Relaxed point defects in CdAlSbSe (Pmn21)

Each is one defect in a periodic cell, named by the atoms that it adds and removes. Nearby atoms may have rearranged, and its site needn't be the most stable one. Unless it was free, the lattice is the bulk crystal's, which may come from another functional.

Al in place of one Se atom (Al13Cd12Sb12Se11, charge -3), relaxed in r2SCAN:
48
Lattice="0 8.6185 -6.1774 0 8.6185 6.1774 13.0426 0 0" pbc="T T T"
Se 6.522 9.714 -4.436
Se 2.255 9.77 -4.369
Se 10.789 9.77 -4.371
Al 6.521 11.842 -3.258
Al 2.18 11.885 -3.229
Al 10.864 11.884 -3.23
Cd 2.145 7.409 -3.036
Cd 6.522 7.411 -2.971
Cd 10.897 7.41 -3.038
Sb 4.365 3.215 -1.727
Sb 8.677 3.217 -1.726
Sb 13.041 3.218 -1.68
Sb 0 11.908 -1.711
Sb 4.367 11.992 -1.719
Sb 8.676 11.99 -1.72
Se -0.001 7.544 -1.398
Se 4.341 7.517 -1.4
Se 8.703 7.517 -1.4
Al -0.001 5.402 -0.224
Al 4.333 5.393 -0.193
Al 8.711 5.394 -0.192
Al -0.001 14.115 -0.189
Al 4.327 14.111 -0.106
Al 8.712 14.109 -0.106
Cd 4.349 9.858 0.032
Cd 8.694 9.858 0.033
Cd 4.33 1.138 0.111
Cd 8.713 1.138 0.109
Cd 13.041 9.827 0.083
Cd 0.002 1.051 0.2
Sb 6.521 5.35 1.326
Sb 2.186 5.368 1.318
Sb 10.857 5.37 1.321
Sb 2.157 13.882 1.412
Sb 6.52 13.942 1.396
Sb 10.883 13.882 1.411
Se 2.224 9.712 1.61
Se 10.817 9.709 1.612
Se 6.521 9.656 1.655
Al 2.165 11.733 2.947
Al 6.521 11.737 2.908
Al 10.875 11.733 2.946
Cd 1.916 7.422 3.255
Cd 6.518 7.369 3.251
Cd 11.123 7.42 3.266
Se 4.344 7.525 4.769
Se 8.693 7.524 4.769
Al 0.003 7.677 4.875

Al in place of one Se atom (Al13Cd12Sb12Se11, charge +2, atomic moments summing to 0.4 μB), relaxed in r2SCAN:
48
Lattice="0 8.6185 -6.1774 0 8.6185 6.1774 13.0426 0 0" pbc="T T T"
Se 2.096 9.691 -4.542
Se 6.453 9.723 -4.454
Se 10.743 9.719 -4.37
Al 2.175 11.746 -3.256
Al 6.497 11.811 -3.227
Al 10.816 11.793 -3.158
Cd 2.178 7.461 -3.004
Cd 6.485 7.456 -2.954
Cd 10.846 7.453 -2.887
Sb 13.038 11.753 -1.75
Sb 0.073 3.249 -1.699
Sb 4.367 3.326 -1.729
Sb 8.677 3.31 -1.727
Sb 4.33 11.908 -1.722
Sb 8.649 11.934 -1.676
Se 0.015 7.509 -1.386
Se 4.315 7.559 -1.372
Se 8.666 7.556 -1.357
Al 11.544 16.051 -0.447
Al 0.04 5.43 -0.179
Al 4.363 5.468 -0.151
Al 8.684 5.458 -0.163
Al 13.007 13.832 -0.194
Al 4.334 14.06 -0.173
Al 8.663 14.023 -0.07
Cd 12.906 1.133 0.079
Cd 4.293 1.28 0.112
Cd 0.05 9.738 0.128
Cd 4.391 9.836 0.089
Cd 8.685 9.835 0.105
Cd 8.614 1.34 0.19
Sb 10.898 5.199 1.298
Sb 2.13 14.027 1.323
Sb 2.176 5.291 1.373
Sb 6.545 5.344 1.387
Sb 6.473 14.001 1.402
Sb 10.858 13.946 1.462
Se 2.215 9.745 1.702
Se 6.547 9.712 1.722
Se 10.896 9.752 1.689
Cd 2.703 7.448 2.939
Cd 10.733 7.389 2.857
Al 6.519 11.82 2.918
Al 2.211 11.852 2.909
Al 10.912 11.744 3.059
Cd 6.6 7.444 3.17
Se 4.491 7.582 4.848
Se 8.971 7.563 4.946

Al in place of one Se atom (Al13Cd12Sb12Se11, charge +4, atomic moments summing to 0.4 μB), relaxed in r2SCAN:
48
Lattice="0 8.6185 -6.1774 0 8.6185 6.1774 13.0426 0 0" pbc="T T T"
Se 2.196 9.679 -4.461
Se 6.521 9.731 -4.46
Se 10.846 9.681 -4.461
Al 6.52 11.817 -3.267
Al 2.278 11.692 -3.157
Al 10.764 11.694 -3.156
Cd 2.193 7.42 -2.952
Cd 10.847 7.421 -2.952
Cd 6.521 7.5 -2.934
Sb -0.001 3.309 -1.758
Sb 4.347 3.362 -1.653
Sb 8.696 3.363 -1.653
Sb 0 11.682 -1.691
Sb 4.416 11.955 -1.671
Sb 8.624 11.955 -1.672
Se -0.001 7.573 -1.389
Se 4.327 7.622 -1.346
Se 8.715 7.622 -1.345
Al 0 5.478 -0.233
Al 4.488 5.551 -0.172
Al 8.558 5.55 -0.17
Al 4.403 14.111 -0.145
Al 8.639 14.111 -0.145
Al 0.001 13.779 -0.004
Cd 4.375 1.29 0.147
Cd 8.668 1.292 0.147
Cd 4.427 9.882 0.132
Cd 8.615 9.883 0.13
Cd 0.001 9.595 0.324
Cd 0 1.617 0.371
Sb 2.148 5.262 1.388
Sb 10.897 5.267 1.393
Sb 2.224 14.018 1.352
Sb 6.521 14.047 1.43
Sb 10.82 14.021 1.351
Sb 6.522 5.447 1.497
Se 2.222 9.779 1.722
Se 10.821 9.782 1.719
Se 6.521 9.79 1.787
Cd 2.555 7.508 3.02
Cd 10.474 7.513 3.015
Al 2.217 11.878 2.966
Al 6.521 11.901 2.974
Al 10.826 11.881 2.964
Al 0.005 5.516 3.193
Cd 6.518 7.561 3.27
Se 4.363 7.616 4.869
Se 8.674 7.617 4.87

Al in place of one Cd atom (Al13Cd11Sb12Se12, charge +1), relaxed in r2SCAN:
48
Lattice="0 8.6185 -6.1774 0 8.6185 6.1774 13.0426 0 0" pbc="T T T"
Se 1.998 9.716 -4.596
Se 11.04 9.719 -4.596
Se 6.519 9.688 -4.487
Al 2.13 11.824 -3.276
Al 6.518 11.799 -3.273
Al 10.908 11.827 -3.274
Cd 2.15 7.404 -2.995
Cd 6.518 7.39 -3.018
Cd 10.887 7.41 -2.998
Sb 4.326 11.863 -1.762
Sb 8.711 11.865 -1.763
Sb 4.35 3.294 -1.695
Sb 8.688 3.295 -1.696
Sb 13.041 11.954 -1.704
Sb 13.04 3.182 -1.604
Se 13.04 7.529 -1.388
Se 4.337 7.551 -1.423
Se 8.701 7.553 -1.424
Al 4.345 5.474 -0.158
Al 8.694 5.476 -0.159
Al 4.334 14.007 -0.164
Al 8.705 14.008 -0.164
Al 13.041 5.449 -0.119
Al 13.04 14.092 -0.091
Al 13.041 1.125 0.127
Cd 4.353 1.184 0.079
Cd 8.685 1.187 0.081
Cd 0 9.833 0.096
Cd 4.359 9.811 0.098
Cd 8.678 9.813 0.098
Sb 6.519 13.915 1.347
Sb 2.172 5.384 1.386
Sb 6.52 5.358 1.364
Sb 10.866 5.385 1.385
Sb 2.173 13.92 1.402
Sb 10.865 13.923 1.403
Se 2.17 9.702 1.7
Se 6.519 9.691 1.716
Se 10.868 9.705 1.699
Al 6.519 11.787 2.942
Al 2.172 11.759 2.98
Al 10.867 11.76 2.98
Cd 6.516 7.414 3.208
Cd 2.184 7.462 3.219
Cd 10.843 7.467 3.216
Se 4.338 7.509 4.82
Se 8.696 7.511 4.821
Se 13.038 7.682 4.913

Se in place of one Sb atom (Al24Cd24Sb23Se25, charge +1), relaxed in r2SCAN:
96
Lattice="0 8.6185 -12.3549 0 -8.6185 -12.3549 -13.0426 8.6185 0" pbc="T T T"
Se -2.109 1.117 -22.923
Al -6.483 3.172 -21.783
Al -2.12 3.213 -21.729
Cd -10.846 7.394 -21.521
Sb -8.659 3.287 -20.254
Sb -4.303 3.288 -20.23
Se 0 -1.065 -19.931
Se -8.689 7.531 -19.904
Al 0 -3.173 -18.673
Al -8.683 5.434 -18.68
Al -4.36 5.446 -18.677
Cd -4.373 1.187 -18.426
Cd -0.001 1.156 -18.437
Cd -8.671 9.805 -18.426
Sb -2.18 -3.296 -17.171
Sb -10.863 5.323 -17.171
Sb -2.165 5.295 -17.193
Sb -6.521 5.332 -17.143
Se -2.157 1.101 -16.862
Se -10.887 9.72 -16.862
Se -6.522 1.073 -16.804
Se -6.522 9.691 -16.804
Al -10.871 3.165 -15.605
Al -6.527 3.17 -15.583
Al -2.171 3.174 -15.588
Al -10.873 11.792 -15.589
Cd -2.168 -1.207 -15.358
Cd -10.875 7.411 -15.358
Cd -2.154 7.4 -15.365
Cd -6.522 -1.206 -15.311
Cd -6.521 7.412 -15.31
Sb -0.001 -5.331 -14.085
Sb -8.71 3.272 -14.067
Sb -4.348 3.278 -14.074
Sb -0.001 3.285 -14.072
Sb -8.696 11.896 -14.074
Se -8.727 -1.085 -13.73
Se -4.323 -1.097 -13.716
Se 0 -1.077 -13.739
Se -8.72 7.521 -13.716
Se -4.316 7.534 -13.73
Se 0 7.526 -13.733
Al -4.336 -3.201 -12.493
Al 0 -3.176 -12.526
Al -8.708 5.418 -12.493
Al -4.349 5.434 -12.507
Al 0 5.436 -12.497
Al -8.694 14.052 -12.508
Cd 0 -7.415 -12.272
Cd -8.743 1.203 -12.226
Cd -4.362 1.197 -12.248
Cd 0 1.201 -12.244
Cd -8.682 9.816 -12.247
Cd -4.3 9.822 -12.226
Sb -6.514 -3.291 -10.987
Sb -2.142 -3.286 -10.962
Sb -10.902 5.332 -10.962
Sb -6.529 5.328 -10.987
Sb -2.179 5.319 -10.985
Sb -10.864 13.937 -10.985
Se -10.933 1.117 -10.568
Se -6.549 1.075 -10.647
Se -2.181 1.087 -10.642
Se -10.862 9.706 -10.641
Se -6.494 9.694 -10.647
Al -10.923 3.213 -9.374
Al -6.56 3.172 -9.429
Al -2.189 3.175 -9.404
Al -10.854 11.794 -9.404
Cd -6.523 -1.207 -9.166
Cd -2.199 -1.182 -9.165
Cd -10.844 7.436 -9.165
Cd -6.52 7.412 -9.166
Cd -2.196 7.394 -9.166
Se -0.001 -5.309 -7.903
Sb -8.74 3.287 -7.875
Sb -4.384 3.287 -7.899
Sb 0 3.284 -7.896
Se 0 -1.155 -7.576
Se -4.355 -1.082 -7.547
Se -8.688 7.536 -7.548
Se -4.353 7.531 -7.549
Al 0 -3.234 -6.352
Al -8.682 5.446 -6.322
Al -4.36 5.434 -6.325
Cd -4.357 1.209 -6.072
Cd -0.001 1.175 -6.089
Cd -8.687 9.827 -6.073
Sb -10.878 5.295 -4.839
Sb -6.522 5.331 -4.788
Se -2.174 1.068 -4.48
Se -10.87 9.687 -4.48
Al -6.517 3.17 -3.228
Al -2.172 3.165 -3.25
Cd -10.889 7.4 -3.01
Sb -4.333 3.272 -1.712

Sb in place of one Se atom (Al24Cd24Sb25Se23, charge -1), relaxed in r2SCAN:
96
Lattice="0 8.6185 -12.3549 0 -8.6185 -12.3549 -13.0426 8.6185 0" pbc="T T T"
Se -2.177 1.078 -22.997
Al -6.521 3.172 -21.758
Al -2.17 3.18 -21.772
Cd -10.884 7.408 -21.519
Sb -8.698 3.279 -20.243
Sb -4.345 3.287 -20.245
Se 0 -1.079 -19.898
Se -8.728 7.525 -19.894
Al 0 -3.178 -18.693
Al -8.704 5.428 -18.672
Al -4.346 5.438 -18.673
Cd -4.336 1.202 -18.427
Cd 0 1.184 -18.412
Cd -8.706 9.82 -18.427
Sb -2.166 -3.299 -17.153
Sb -10.877 5.319 -17.153
Sb -6.526 5.318 -17.162
Sb -2.189 5.274 -17.132
Se -6.513 1.069 -16.826
Se -2.176 1.062 -16.798
Se -10.866 9.68 -16.798
Se -6.529 9.688 -16.826
Al -10.857 3.182 -15.563
Al -6.521 3.165 -15.604
Al -2.191 3.151 -15.56
Al -10.851 11.769 -15.56
Cd -2.173 7.398 -15.358
Cd -6.523 -1.216 -15.341
Cd -2.177 -1.225 -15.323
Cd -10.865 7.394 -15.323
Cd -6.518 7.403 -15.341
Sb 0 -5.326 -14.06
Sb -8.674 3.286 -14.071
Sb -4.369 3.276 -14.063
Sb 0 3.271 -14.061
Sb -8.673 11.894 -14.064
Se -8.694 -1.093 -13.727
Se -4.36 -1.095 -13.722
Se 0 -1.096 -13.718
Se -8.682 7.523 -13.722
Se -4.347 7.526 -13.727
Se 0 7.526 -13.733
Al -4.359 -3.198 -12.502
Al 0 -3.188 -12.475
Al -8.682 5.421 -12.501
Al -4.345 5.43 -12.5
Al 0.001 5.432 -12.504
Al -8.696 14.049 -12.5
Cd 0 -7.421 -12.252
Cd -8.697 1.2 -12.251
Cd -4.345 9.819 -12.252
Cd -4.385 1.201 -12.249
Cd -0.001 1.193 -12.229
Cd -8.658 9.82 -12.249
Sb -6.53 -3.296 -10.977
Sb -2.2 -3.292 -10.991
Sb -10.842 5.326 -10.991
Sb -6.511 5.323 -10.976
Sb -2.172 5.323 -10.983
Sb -10.869 13.941 -10.983
Se -2.215 1.102 -10.679
Se -10.828 9.721 -10.68
Se -10.867 1.077 -10.642
Se -6.542 1.069 -10.621
Se -6.5 9.688 -10.622
Al -10.873 3.18 -9.417
Al -6.521 3.172 -9.404
Al -2.167 3.169 -9.412
Al -10.875 11.788 -9.412
Cd -2.187 -1.191 -9.163
Cd -10.858 7.428 -9.164
Cd -2.159 7.408 -9.165
Cd -6.557 -1.223 -9.147
Cd -6.486 7.397 -9.146
Sb 0 -5.381 -7.89
Sb -8.698 3.286 -7.891
Sb -4.344 3.279 -7.888
Sb 0 3.303 -7.883
Se -4.41 -1.097 -7.552
Sb -0.001 -1.02 -7.555
Se -8.634 7.521 -7.553
Se -4.314 7.525 -7.54
Al 0 -3.259 -6.281
Al -8.697 5.438 -6.319
Al -4.338 5.428 -6.318
Cd -4.338 1.181 -6.075
Cd -8.703 9.799 -6.075
Cd -13.04 9.841 -6.018
Sb -10.854 5.274 -4.778
Sb -6.517 5.318 -4.808
Se -2.203 1.101 -4.421
Se -10.838 9.72 -4.42
Al -6.522 3.165 -3.249
Al -2.185 3.182 -3.209
Cd -10.868 7.397 -3.003
Sb -4.368 3.286 -1.717
